Relaxed surfaces of Sc4O (Cmce)

Miller indices refer to the conventional cell with roughly a = 6.4 Å, b = 11.3 Å, c = 5.2 Å. A slab's termination, or an adsorbate's site, needn't be the most stable one. Unless it was free, the lattice is the bulk crystal's, which may come from another functional.

A (041) slab (10 O and 40 Sc atoms, net moment 9.4 μB), relaxed in PBEsol with the first 19 atoms held:
50
Lattice="6.4035 0 0 3.2017 11.7534 0 0 0 26.3325" pbc="T T F"
Sc 3.202 9.176 10.995
Sc 1.601 3.455 11.066
Sc 4.803 3.455 11.066
O 6.403 4.982 11.17
Sc 3.202 0.787 11.345
Sc 4.803 6.508 11.273
Sc 8.004 6.508 11.273
Sc 6.403 0.607 11.443
O 3.202 2.724 12.41
Sc 6.403 4.841 13.376
Sc 3.202 4.662 13.475
Sc 4.803 10.694 13.546
Sc 8.004 10.694 13.546
O 6.403 0.467 13.649
Sc 1.601 1.993 13.753
Sc 4.803 1.993 13.753
Sc 6.403 8.026 13.824
Sc 3.202 7.846 13.923
O 6.403 9.963 14.889
Sc 6.403 1.989 8.647
Sc 3.202 2.155 8.553
O 6.403 9.412 8.575
Sc 4.819 7.976 8.679
Sc 7.988 7.976 8.679
Sc 3.202 5.318 8.913
Sc 4.896 10.953 8.891
Sc 7.91 10.953 8.891
Sc 6.403 5.149 9.03
O 6.403 0.108 9.373
O 3.202 7.247 9.924
Sc 6.403 9.367 10.962
Sc 6.403 0.32 15.887
Sc 3.202 0.166 15.961
Sc 4.804 6.184 16.035
Sc 8.003 6.184 16.035
O 3.202 7.686 16.129
Sc 3.202 3.338 16.334
Sc 6.403 3.482 16.319
Sc 4.815 9.239 16.266
Sc 7.992 9.239 16.266
O 6.403 5.447 17.394
Sc 1.657 1.703 18.345
Sc 4.747 1.703 18.345
Sc 3.202 7.567 18.272
Sc 6.403 7.393 18.391
Sc 1.621 4.697 18.618
Sc 4.782 4.697 18.618
O 3.202 3.256 18.698
Sc 6.403 10.641 18.724
Sc 3.202 10.75 18.658

A (010) slab (4 O and 16 Sc atoms), relaxed in PBEsol:
20
Lattice="5.1508 0 0 0 6.4035 0 0 0 24.2908" pbc="T T F"
Sc 1.22 0 7.497
Sc 1.355 3.202 7.497
Sc 3.863 1.601 8.557
Sc 3.863 4.803 8.557
O 0 0 9.273
O 2.576 3.202 9.273
Sc 1.288 1.601 10.106
Sc 1.288 4.803 10.106
Sc 3.933 0 11.178
Sc 3.794 3.202 11.178
Sc 1.357 0 13.113
Sc 1.218 3.202 13.113
Sc 3.863 1.601 14.184
Sc 3.863 4.803 14.184
O 2.575 0 15.018
O 0 3.202 15.018
Sc 1.288 1.601 15.734
Sc 1.288 4.803 15.734
Sc 3.795 0 16.794
Sc 3.931 3.202 16.794

A (221) slab (10 O and 40 Sc atoms, net moment 5.3 μB), relaxed in PBEsol with the first 20 atoms held:
50
Lattice="6.5015 0 0 3.1535 11.7126 0 0 0 26.1843" pbc="T T F"
Sc 1.724 3.358 10.882
Sc 4.855 3.481 10.871
Sc 6.432 9.337 10.871
Sc 3.301 9.395 10.979
O 3.348 1.878 11.126
Sc 6.549 6.075 11.273
Sc 1.841 0.276 11.382
Sc 4.972 0.399 11.371
Sc 3.418 6.133 11.382
O 4.925 10 12.352
Sc 3.278 2.155 13.322
Sc 8.225 7.889 13.333
Sc 4.855 8.011 13.322
Sc 6.649 2.212 13.43
O 3.348 6.409 13.577
Sc 6.549 10.605 13.724
Sc 1.841 4.807 13.832
Sc 4.972 4.929 13.822
Sc 3.418 10.663 13.832
O 1.771 2.818 14.803
O 4.964 0.751 8.017
Sc 7.996 10.579 8.469
Sc 6.486 4.811 8.591
Sc 3.314 4.876 8.587
O 6.474 9.072 8.585
Sc 4.901 10.519 8.594
Sc 6.551 1.613 8.844
Sc 3.405 1.656 8.941
Sc 5.015 7.464 8.981
Sc 8.094 7.561 8.997
O 4.903 5.481 9.898
Sc 5.065 0.704 15.831
Sc 1.701 0.824 15.82
Sc 3.295 6.669 15.794
Sc 6.64 6.719 15.887
O 3.323 10.944 16.01
Sc 3.377 3.465 16.204
Sc 6.757 3.498 16.228
Sc 8.324 9.322 16.275
Sc 4.971 9.437 16.292
O 8.284 7.325 17.261
Sc 5.101 5.209 18.193
Sc 1.661 5.325 18.181
Sc 3.314 11.155 18.162
Sc 6.595 11.186 18.244
Sc 5.149 2.188 18.525
O 6.685 3.706 18.536
Sc 1.742 2.238 18.608
Sc 3.357 7.929 18.583
Sc 6.711 7.989 18.582

A (110) slab (8 O and 32 Sc atoms), relaxed in PBEsol:
40
Lattice="5.1508 0 0 0 13.0031 0 0 0 26.0464" pbc="T T F"
Sc 3.986 12.742 8.262
Sc 4.042 3.267 8.393
Sc 3.882 6.446 8.436
Sc 3.951 9.583 8.502
O 3.27 1.476 8.714
Sc 1.384 1.599 9.356
Sc 1.313 4.785 9.386
Sc 1.269 11.241 9.407
Sc 1.312 8.047 9.464
O 0.036 3.118 10.168
O 0.037 9.652 10.252
Sc 3.911 1.509 10.994
Sc 3.879 4.676 11.136
Sc 3.945 8.029 11.119
Sc 3.856 11.202 11.167
Sc 1.291 3.179 12.051
Sc 1.376 6.318 12.136
Sc 1.281 9.741 12.079
Sc 1.347 12.871 12.155
O 2.586 4.707 13.012
O 2.565 11.255 13.035
Sc 3.804 3.091 13.891
Sc 3.774 9.644 13.911
Sc 3.87 6.22 13.968
Sc 3.86 12.782 13.996
Sc 1.294 4.76 14.88
Sc 1.206 7.933 14.927
Sc 1.272 11.286 14.91
Sc 1.239 1.45 15.052
O 5.114 6.31 15.795
O 5.115 12.844 15.878
Sc 3.882 4.721 16.639
Sc 3.839 7.915 16.583
Sc 3.767 1.36 16.69
Sc 3.838 11.177 16.66
O 1.881 1.483 17.332
Sc 1.199 6.378 17.545
Sc 1.269 9.516 17.61
Sc 1.109 12.695 17.653
Sc 1.165 3.22 17.785

A (221) slab (20 O and 80 Sc atoms, net moment 10.2 μB), relaxed in PBEsol:
100
Lattice="12.1297 0 0 -3.3805 12.556 0 0 0 27.1546" pbc="T T F"
O 0.347 1.658 8.064
Sc 10.611 1.299 8.498
Sc 4.676 1.265 8.612
O 8.769 2.37 8.608
Sc 3.917 4.334 8.604
Sc 9.775 4.284 8.588
Sc 2.961 7.536 8.569
Sc 8.981 7.533 8.629
O 7.107 8.621 8.633
Sc 8.113 10.475 8.569
Sc 2.2 10.592 8.558
Sc 1.605 0.351 8.861
Sc 0.825 3.411 8.948
Sc -0.099 6.595 8.894
Sc 7.725 0.427 9
Sc 6.854 3.363 8.995
Sc 6.081 6.711 8.981
Sc 5.158 9.638 8.979
Sc -0.891 9.71 8.981
O 4.901 2.97 9.916
O 3.201 9.228 9.887
Sc 2.96 2.478 10.909
Sc 9.006 2.479 10.942
Sc 2.016 5.485 10.86
Sc 1.264 8.753 10.873
Sc 7.295 8.759 10.948
Sc 0.354 11.759 10.862
Sc 6.552 11.784 10.932
Sc 8.205 5.498 10.973
O 0.997 3.499 11.125
O -0.692 9.787 11.128
Sc 5.906 1.545 11.296
Sc -0.939 4.557 11.329
Sc -1.697 7.85 11.311
Sc 4.21 7.799 11.266
Sc -2.629 10.85 11.337
Sc -0.017 1.57 11.354
Sc 5.135 4.594 11.387
Sc 3.45 10.862 11.352
O 9.251 4.125 12.38
O 7.564 10.398 12.378
Sc 8.089 0.383 13.333
Sc 1.239 3.663 13.328
Sc 7.309 3.679 13.343
Sc -0.448 9.943 13.315
Sc 5.622 9.952 13.323
Sc 2.143 0.41 13.401
Sc 0.457 6.694 13.4
Sc 6.394 6.668 13.364
O 5.363 4.714 13.595
O 3.684 10.986 13.56
Sc 10.284 2.734 13.754
Sc 4.338 2.761 13.821
Sc 3.425 5.748 13.831
Sc 9.495 5.758 13.839
Sc 2.653 9.033 13.791
Sc 8.59 9.006 13.755
Sc 1.738 12.021 13.811
Sc 7.808 12.037 13.827
O 1.483 5.302 14.776
O -0.204 11.575 14.774
Sc 0.315 1.574 15.801
Sc 5.597 4.838 15.803
Sc -0.454 4.851 15.818
Sc -1.385 7.851 15.844
Sc -2.144 11.143 15.825
Sc 3.912 11.106 15.768
Sc 6.522 1.599 15.859
Sc 4.836 7.902 15.888
O 9.738 5.914 16.026
O 8.05 12.201 16.03
Sc 3.421 0.665 16.212
Sc 9.468 0.667 16.246
Sc 2.495 3.917 16.223
Sc 1.752 6.941 16.207
Sc 0.842 10.203 16.181
Sc 8.693 3.942 16.293
Sc 7.783 6.948 16.282
Sc 7.031 10.216 16.295
O 7.527 0.174 17.239
O 5.846 6.473 17.267
Sc 4.702 2.717 18.154
Sc 9.937 5.99 18.174
Sc 3.889 6.062 18.176
Sc 2.966 8.99 18.173
Sc 2.193 12.338 18.16
Sc 8.222 12.289 18.206
Sc 10.822 2.794 18.294
Sc 9.146 9.106 18.261
O 3.658 0.774 18.547
Sc 7.752 1.88 18.543
O 1.94 7.08 18.522
Sc 0.066 8.167 18.525
Sc 6.847 5.108 18.596
Sc 0.934 5.225 18.586
Sc 6.086 8.164 18.585
Sc -0.728 11.417 18.566
Sc 5.13 11.366 18.551
Sc 1.816 1.845 18.656
O -0.049 1.486 19.09
